Relaxed surfaces of SrLaZnRuO6 (P21)

Miller indices refer to the conventional cell with roughly a = 5.6 Å, b = 5.6 Å, c = 9.7 Å, beta = 125.3°. A slab's termination, or an adsorbate's site, needn't be the most stable one. Unless it was free, the lattice is the bulk crystal's, which may come from another functional.

A (011) slab (6 La, 36 O, 6 Ru, 6 Sr and 6 Zn atoms), relaxed in r2SCAN with the first 22 atoms held:
60
Lattice="5.5939 0 0 -0.0117 9.6905 0 0 0 29.3013" pbc="T T F"
Zn 1.405 8.112 12.34
Zn 4.188 3.195 12.391
O 2.582 4.263 13.202
La 4.173 6.358 13.367
O 3.842 1.523 13.517
O 0.997 6.478 13.603
O 3.012 8.523 13.617
O 0.146 9.197 13.593
Sr 1.361 1.718 13.652
O 5.448 4.017 13.83
Ru 4.22 0.02 14.653
Ru 1.386 4.847 14.667
O 2.928 5.832 15.422
La 1.421 7.983 15.648
O 1.764 3.276 15.707
O 2.678 0.406 15.834
O 5.349 1.087 15.813
O 4.597 8.166 15.839
Sr 4.244 3.339 15.936
O 0.256 5.587 16.058
Zn 1.417 1.659 16.911
Zn 4.188 6.432 16.961
O 2.781 1.37 8.515
Zn 3.97 9.679 8.468
O 3.724 7.895 8.798
La 4.185 3.348 9.023
O 0.022 5.83 9.043
O 0.082 0.509 9.087
O 0.904 3.194 9.11
O 2.925 5.268 9.136
Sr 1.286 7.94 9.193
Ru 1.416 1.598 10.002
Ru 4.161 6.431 10.023
O 2.867 2.632 10.881
O 1.876 9.677 11.008
La 1.401 4.756 11.055
O 4.558 4.873 11.237
O 5.327 7.526 11.197
O 2.622 6.861 11.26
O 0.179 2.168 11.408
Sr 4.302 0.074 11.5
O 2.613 7.464 17.739
Sr 1.441 4.946 18.03
La 4.169 9.591 17.995
O 3.863 4.728 18.121
O 1.008 9.675 18.116
O 3.062 2.049 18.177
O 0.223 2.787 18.274
O 5.481 7.185 18.334
Ru 1.384 8.044 19.238
Ru 4.221 3.206 19.349
O 2.875 9.019 19.959
La 1.41 1.351 20.118
O 4.663 1.663 20.31
O 1.821 6.419 20.27
Sr 4.225 6.774 20.353
O 2.533 3.428 20.452
O 0.241 8.74 20.518
O 5.115 4.463 20.574
Zn 1.317 4.73 20.924

A (100) slab (6 La, 36 O, 6 Ru, 6 Sr and 6 Zn atoms), relaxed in r2SCAN:
60
Lattice="5.601 0 0 0 9.6796 0 0 0 29.3155" pbc="T T F"
Zn 2.948 2.649 8.472
O 2.577 4.452 8.468
O 0.06 9.182 8.711
O 4.709 2.168 8.861
Sr 0.024 4.533 8.877
O 4.02 6.758 9.137
La 2.525 8.733 9.104
O 1.804 1.433 9.274
O 1.294 6.683 9.351
Ru 0.016 0.854 9.978
Ru 2.763 5.641 10.052
O 4.014 9.645 10.779
O 4.256 4.7 10.877
O 1.166 9.299 11.128
O 1.559 4.573 11.152
La 5.374 7.328 11.162
Sr 2.909 2.412 11.425
O 0.006 2.117 11.507
O 2.861 6.996 11.505
Zn 5.568 3.954 12.288
Zn 2.757 8.922 12.398
O 0.038 5.887 13.165
O 2.718 1.022 13.397
O 4.429 8.308 13.417
La 2.587 5.626 13.513
Sr 0.129 0.784 13.567
O 3.95 3.574 13.639
O 1.561 8.044 13.802
O 1.254 3.385 13.924
Ru 5.572 7.262 14.575
Ru 2.772 2.42 14.74
O 4.054 6.299 15.391
O 4.362 1.639 15.513
O 1.149 6.109 15.676
La 5.388 4.056 15.804
Sr 2.929 8.898 15.75
O 1.628 1.374 15.897
O 5.518 8.66 15.919
O 2.838 3.796 16.151
Zn 5.558 0.761 16.918
Zn 2.768 5.728 17.027
O 0.063 2.686 17.812
O 2.808 7.564 17.809
Sr 0.108 7.27 17.892
O 3.966 0.384 18.185
La 2.575 2.355 18.155
O 4.362 5.108 18.16
O 1.458 4.984 18.439
O 1.213 0.037 18.535
Ru 5.564 4.042 19.264
Ru 2.818 8.829 19.337
O 4.096 3.001 19.966
O 4.606 8.252 20.041
La 5.328 0.951 20.211
O 1.22 2.927 20.18
Sr 2.825 5.151 20.44
O 1.91 7.517 20.456
O 2.861 0.504 20.6
O 5.377 5.233 20.845
Zn 0.149 7.036 20.844

A (011) slab (6 La, 36 O, 6 Ru, 6 Sr and 6 Zn atoms, net moment 0.3 μB), relaxed in r2SCAN with the first 20 atoms held:
60
Lattice="5.5939 0 0 -0.0117 9.6905 0 0 0 28.5409" pbc="T T F"
O 2.582 4.263 12.391
La 4.173 6.358 12.556
O 3.842 1.523 12.705
Sr 1.361 1.718 12.841
O 0.997 6.478 12.792
O 3.012 8.523 12.806
O 0.146 9.197 12.782
O 5.448 4.017 13.019
Ru 4.22 0.02 13.842
Ru 1.386 4.847 13.855
O 2.928 5.832 14.611
La 1.421 7.983 14.837
O 1.764 3.276 14.896
O 2.678 0.406 15.023
O 5.349 1.087 15.002
O 4.597 8.166 15.028
Sr 4.244 3.339 15.125
O 0.256 5.587 15.247
Zn 1.417 1.659 16.099
Zn 4.188 6.432 16.15
O 2.623 1.036 7.97
La 4.216 2.847 8.157
O 3.896 7.956 8.195
O 0.946 3.228 8.287
O 0.282 6.123 8.326
Sr 1.377 8.34 8.288
O 3.312 5.155 8.389
O 5.49 0.76 8.453
Ru 4.262 6.512 9.162
Ru 1.383 1.618 9.252
O 2.953 2.623 10.079
La 1.436 4.786 10.148
O 1.738 0.033 10.373
O 2.63 6.881 10.376
Sr 4.22 0.085 10.52
O 5.259 7.524 10.508
O 4.684 5.005 10.566
O 0.21 2.319 10.687
Zn 4.224 3.246 11.534
Zn 1.407 8.081 11.468
O 2.654 7.533 16.978
La 4.16 9.566 16.985
Sr 1.497 4.974 17.183
O 0.99 0.059 17.438
O 3.162 2.063 17.446
O 3.955 4.755 17.468
O 0.321 2.817 17.576
O 5.514 7.273 17.563
Ru 1.396 8.027 18.494
Ru 4.301 3.239 18.618
La 1.536 1.457 19.274
O 2.937 9.06 19.288
O 1.895 6.34 19.397
Sr 4.267 6.518 19.483
O 4.797 1.676 19.768
O 2.658 3.446 19.753
O 5.221 4.365 19.926
Zn 1.411 4.741 20.198
O 0.269 8.395 20.156
Zn 4.49 9.597 20.197

A (010) slab (4 La, 24 O, 4 Ru, 4 Sr and 4 Zn atoms), relaxed in r2SCAN with the first 16 atoms held:
40
Lattice="5.5939 0 0 -0.0117 7.9078 0 0 0 27.1376" pbc="T T F"
La 1.421 0.004 11.966
O 3.83 3.872 12.094
Zn 4.177 5.887 12.142
O 4.597 0.042 12.228
Ru 4.208 1.988 12.153
Sr 1.35 3.953 12.317
O 2.666 1.621 13.339
O 2.57 6.29 13.421
O 5.338 2.189 13.717
O 5.436 5.726 13.791
La 4.161 7.904 14.767
Zn 1.405 2.021 14.942
O 1.752 4.036 14.894
Ru 1.374 5.92 14.954
O 0.985 7.865 15.028
Sr 4.233 3.955 15.118
O 2.792 6.187 8.04
O 5.506 5.766 8.179
Ru 1.422 5.886 9.214
La 4.263 7.551 9.332
O 1.071 0.086 9.397
O 1.724 3.935 9.362
Zn 1.482 2.028 9.554
Sr 4.23 4.079 9.555
O 3.165 1.604 10.481
O 2.857 6.239 10.654
O 0.11 5.831 10.813
O 0.156 2.214 10.991
O 2.921 6.294 16.112
O 2.998 1.649 16.158
O 0.17 2.135 16.518
O 0.397 5.684 16.632
La 1.373 0.238 17.503
Zn 4.246 5.901 17.514
O 3.889 3.984 17.702
O 4.55 7.838 17.68
Ru 4.215 1.948 17.848
Sr 1.404 3.716 17.911
O 2.652 1.706 18.816
O 5.503 2.077 19.105

A (10-2) slab (6 La, 36 O, 6 Ru, 6 Sr and 6 Zn atoms), relaxed in r2SCAN with the first 22 atoms held:
60
Lattice="5.601 0 0 0 9.6931 0 0 0 29.3978" pbc="T T F"
Zn 2.78 4.071 12.384
Zn 5.58 8.857 12.451
O 3.978 0.219 13.247
O 4.429 4.931 13.318
O 1.259 0.422 13.528
La 5.405 2.417 13.537
Sr 2.956 7.249 13.522
O 1.554 5.169 13.642
O 2.866 2.624 13.91
O 5.533 7.414 13.899
Ru 2.791 0.811 14.718
Ru 5.592 5.658 14.68
O 0.065 3.846 15.488
O 2.732 8.75 15.499
O 4.355 1.301 15.756
La 2.605 4.053 15.86
O 4.059 6.048 15.87
Sr 0.155 8.914 15.876
O 1.629 1.539 16.08
O 1.177 6.251 16.15
Zn 2.78 7.306 16.947
Zn 5.58 2.399 17.014
Zn 2.992 1.07 8.411
O 4.81 1.323 8.553
O 4.019 6.835 8.774
Sr 2.847 4.482 8.881
O 1.763 2.276 9.067
O 1.301 6.623 9.13
La 5.592 8.666 9.214
O 2.475 9.126 9.236
O 5.306 4.077 9.252
Ru 0.024 2.443 10.029
Ru 2.778 7.288 10.097
O 0.226 0.65 10.928
O 2.941 5.585 11.021
O 4.298 8.024 11.15
O 4.062 2.699 11.228
Sr 0.073 5.649 11.221
La 2.582 0.781 11.402
O 1.546 7.982 11.5
O 1.098 3.15 11.55
O 3.899 3.32 17.848
O 4.347 8.182 17.898
La 5.382 5.69 17.995
Sr 2.873 0.821 18.177
O 1.262 3.771 18.17
O 1.497 8.139 18.248
O 0.14 0.885 18.377
O 3.027 5.821 18.469
Ru 5.578 8.876 19.301
Ru 2.824 4.027 19.369
O 2.506 2.393 20.146
O 5.275 7.038 20.162
La 2.792 7.497 20.183
O 4.564 4.194 20.331
O 4.102 9.54 20.268
Sr 0.046 1.988 20.516
O 1.219 9.329 20.624
O 2.01 5.148 20.845
Zn 0.191 5.4 20.986
